Relaxed surfaces of Y3NiRh2Al3 (P-62m)

Miller indices refer to the conventional cell with roughly a = 6.9 Å, c = 4.0 Å. A slab's termination, or an adsorbate's site, needn't be the most stable one. Unless it was free, the lattice is the bulk crystal's, which may come from another functional.

A (11-21) slab (12 Al, 4 Ni, 8 Rh and 12 Y atoms), relaxed in PBEsol with the first 18 atoms held:
36
Lattice="7.9664 0 0 -1.0501 7.8969 0 0 0 24.4876" pbc="T T F"
Rh 5.939 0.717 10.252
Rh -0.072 5.981 10.252
Y 6.38 3.548 10.484
Y 2.676 6.792 10.484
Al 3.637 2.022 10.862
Al 1.524 3.872 10.862
Y 0.721 0.823 11.089
Ni 3.911 4.465 11.553
Al 5.593 6.386 11.634
Rh 2.933 0.317 12.854
Rh -0.072 2.949 12.854
Y 5.682 1.128 13.086
Y 0.369 5.781 13.086
Al 5.593 4.254 13.463
Al 3.48 6.105 13.463
Y 2.676 3.055 13.691
Al 0.632 0.722 14.236
Ni 5.866 6.698 14.154
Rh 5.959 3.655 7.838
Rh 2.837 6.389 7.838
Y 4.406 1.352 7.922
Y 0.759 4.546 7.922
Al 7.554 1.713 8.313
Al 0.703 7.714 8.313
Y 5.658 6.46 8.529
Ni 1.94 2.215 8.998
Al 3.645 4.162 8.994
Rh 4.913 2.582 15.558
Rh 1.912 5.21 15.558
Y 3.414 0.089 15.692
Y -0.361 3.396 15.692
Al 6.558 0.5 16.111
Al -0.368 6.566 16.111
Y 4.625 5.281 16.213
Ni 1 1.142 16.49
Al 2.605 2.974 16.675

A (11-20) slab (9 Al, 3 Ni, 6 Rh and 9 Y atoms), relaxed in PBEsol with the first 9 atoms held:
27
Lattice="3.9469 0 0 0 11.9858 0 0 0 24.6526" pbc="T T F"
Al 1.973 5.993 11.11
Y 0 3.531 11.31
Y 0 8.455 11.31
Y 0 0 12.115
Rh 1.973 1.998 12.732
Ni 0 5.993 12.732
Rh 1.973 9.988 12.732
Al 1.973 4.588 13.543
Al 1.973 7.397 13.543
Al 1.973 0 7.833
Y 0 2.396 7.937
Y 0 9.59 7.937
Y 0 5.993 8.739
Rh 1.973 3.973 9.267
Rh 1.973 8.013 9.267
Ni 0 0 9.384
Al 1.973 1.442 10.106
Al 1.973 10.543 10.106
Al 1.973 0 14.474
Y 0 2.532 14.756
Y 0 9.454 14.756
Y 0 5.993 15.676
Rh 1.973 3.912 16.018
Rh 1.973 8.074 16.018
Ni 0 0 16.123
Al 1.973 1.396 16.833
Al 1.973 10.59 16.833

A (10-10) slab (9 Al, 3 Ni, 6 Rh and 9 Y atoms), relaxed in PBEsol:
27
Lattice="3.9469 0 0 0 6.92 0 0 0 32.21" pbc="T T F"
Y 0 4.95 7.762
Rh 1.973 6.858 8.239
Al 1.973 2.609 8.736
Y 0 0.599 10.08
Ni 0 3.517 10.097
Al 1.973 5.108 10.096
Al 1.973 2.65 11.499
Rh 1.973 0.031 12.106
Y 0 4.898 12.561
Y 0 1.412 13.65
Rh 1.973 3.441 14.06
Al 1.973 6.085 14.703
Al 1.973 1.613 16.105
Y 0 4.046 16.105
Ni 0 6.905 16.105
Al 1.973 6.085 17.507
Rh 1.973 3.441 18.15
Y 0 1.412 18.56
Y 0 4.898 19.649
Rh 1.973 0.031 20.104
Al 1.973 2.65 20.711
Y 0 0.599 22.13
Ni 0 3.517 22.113
Al 1.973 5.108 22.114
Al 1.973 2.609 23.474
Rh 1.973 6.858 23.971
Y 0 4.95 24.447

A (20-21) slab (15 Al, 5 Ni, 10 Rh and 15 Y atoms), relaxed in PBEsol with the first 16 atoms held:
45
Lattice="6.92 0 0 3.46 9.9109 0 0 0 26.4652" pbc="T T F"
Al 5.298 7.859 11.655
Y 5.498 4.798 12.423
Rh 6.92 2.299 12.451
Al 7.731 7.01 12.774
Ni 6.92 9.431 12.849
Y 9.763 9.431 12.849
Al 4.271 1.941 12.923
Rh 3.46 6.651 13.246
Y 2.038 4.152 13.274
Al 1.838 1.092 14.042
Rh 6.92 5.443 14.838
Y 5.498 7.942 14.81
Al 4.271 0.242 15.161
Ni 3.46 2.663 15.235
Y 6.303 2.663 15.235
Al 4.271 5.084 15.31
Y 8.883 8.481 7.759
Rh 3.312 5.94 7.853
Al 0.873 0.824 8.107
Y 2.893 3.184 8.055
Al 7.768 5.533 8.193
Ni 7.049 3.161 8.308
Y 5.476 7.774 8.521
Rh 3.317 0.282 8.557
Al 5.291 4.76 9.172
Y 5.447 1.642 10.01
Rh 3.477 9.109 9.953
Al 7.761 3.875 10.454
Y 2.852 6.322 10.455
Ni 6.887 6.292 10.456
Al 7.714 8.724 10.551
Rh 3.475 3.519 10.788
Y 2.061 1.027 10.937
Y 8.917 7.322 15.566
Rh 3.471 9.788 15.747
Al 1.825 4.228 16.517
Y 2.048 1.183 17.177
Rh 6.956 8.592 17.326
Al 4.283 3.481 17.516
Ni 3.459 5.885 17.479
Y 6.304 5.779 17.631
Al 4.372 8.217 17.676
Rh 6.807 3.062 17.841
Y 5.473 0.594 17.962
Al 8.852 7.433 18.532

A (21-30) slab (15 Al, 5 Ni, 10 Rh and 15 Y atoms), relaxed in PBEsol with the first 14 atoms held:
45
Lattice="3.9469 0 0 0 18.3085 0 0 0 25.8704" pbc="T T F"
Al 1.973 5.313 10.977
Y 0 10.391 11.25
Rh 1.973 17.001 11.425
Ni 0 13.078 12.18
Y 0 3.457 12.584
Y 0 7.076 12.707
Al 1.973 14.61 12.711
Al 1.973 1.001 12.853
Rh 1.973 9.154 12.935
Al 1.973 11.852 13.242
Y 0 16.93 13.515
Rh 1.973 5.231 13.69
Ni 0 1.308 14.445
Y 0 9.996 14.849
Ni 0 18.286 8.017
Y 0 8.707 8.134
Y 0 12.422 8.229
Al 1.973 1.363 8.313
Al 1.973 6.302 8.5
Rh 1.973 14.367 8.572
Al 1.973 16.959 8.674
Y 0 3.9 8.965
Rh 1.973 10.486 9.145
Ni 0 6.587 9.992
Y 0 15.2 10.315
Y 0 0.536 10.54
Al 1.973 8.134 10.458
Rh 1.973 2.649 10.553
Al 1.973 12.774 10.569
Al 1.973 2.842 15
Y 0 13.619 14.95
Al 1.973 7.527 15.06
Rh 1.973 15.72 15.296
Al 1.973 0.124 15.543
Y 0 5.105 15.765
Rh 1.973 11.699 16.152
Ni 0 7.833 16.732
Al 1.973 9.255 17.182
Al 1.973 14.041 17.237
Y 0 16.633 17.181
Y 0 1.931 17.327
Rh 1.973 4.002 17.282
Al 1.973 6.576 17.631
Rh 1.973 0.091 17.999
Y 0 11.612 17.98

A (21-31) slab (18 Al, 6 Ni, 12 Rh and 18 Y atoms), relaxed in PBEsol with the first 22 atoms held:
54
Lattice="7.9664 0 0 0.9053 10.4584 0 0 0 26.7599" pbc="T T F"
Al 7.548 8.7 11.19
Ni 6.916 0.781 11.252
Rh 4.889 4.735 11.579
Y 7.637 5.578 11.602
Y 4.631 7.595 11.708
Y 3.375 2.436 12.409
Al 6.485 2.844 12.694
Al 2.587 5.471 12.817
Rh 3.838 10.094 12.889
Al 0.632 1.051 13.155
Ni 0.905 3.59 13.216
Rh 6.844 7.545 13.544
Y 1.626 8.388 13.567
Y 6.587 10.405 13.673
Y 5.33 5.246 14.374
Al 8.441 5.654 14.659
Al 4.543 8.28 14.782
Rh 4.889 2.446 14.853
Al 2.587 3.861 15.119
Ni 2.861 6.4 15.181
Y 2.676 0.739 15.531
Rh 8.799 10.354 15.508
Y 4.657 10.367 7.806
Rh 1.958 9.622 7.87
Y 0.73 2.038 7.964
Y 8.323 7.331 8.45
Al 3.498 7.763 8.795
Al 7.601 10.283 8.897
Rh 7.791 4.475 9.088
Al 5.646 5.954 9.226
Ni 5.863 8.437 9.327
Rh 2.935 1.853 9.622
Y 5.681 2.77 9.639
Y 2.615 4.744 9.769
Y 2.327 10.108 10.472
Al 4.552 0.042 10.744
Rh 1.875 7.248 10.822
Al 0.618 2.681 10.889
Y 7.672 2.781 15.582
Y 7.334 8.01 16.32
Al 5.657 0.652 16.606
Al 2.461 8.418 16.716
Rh 6.827 5.227 16.917
Al 4.645 6.751 17.121
Ni 4.808 9.256 17.117
Y 4.586 3.57 17.454
Rh 1.893 2.685 17.574
Y 1.57 5.559 17.589
Y 0.442 0.283 18.297
Al 3.576 0.875 18.481
Al 7.539 3.312 18.52
Rh 0.749 8.168 18.583
Ni 5.926 1.483 18.782
Al 6.527 9.449 18.847
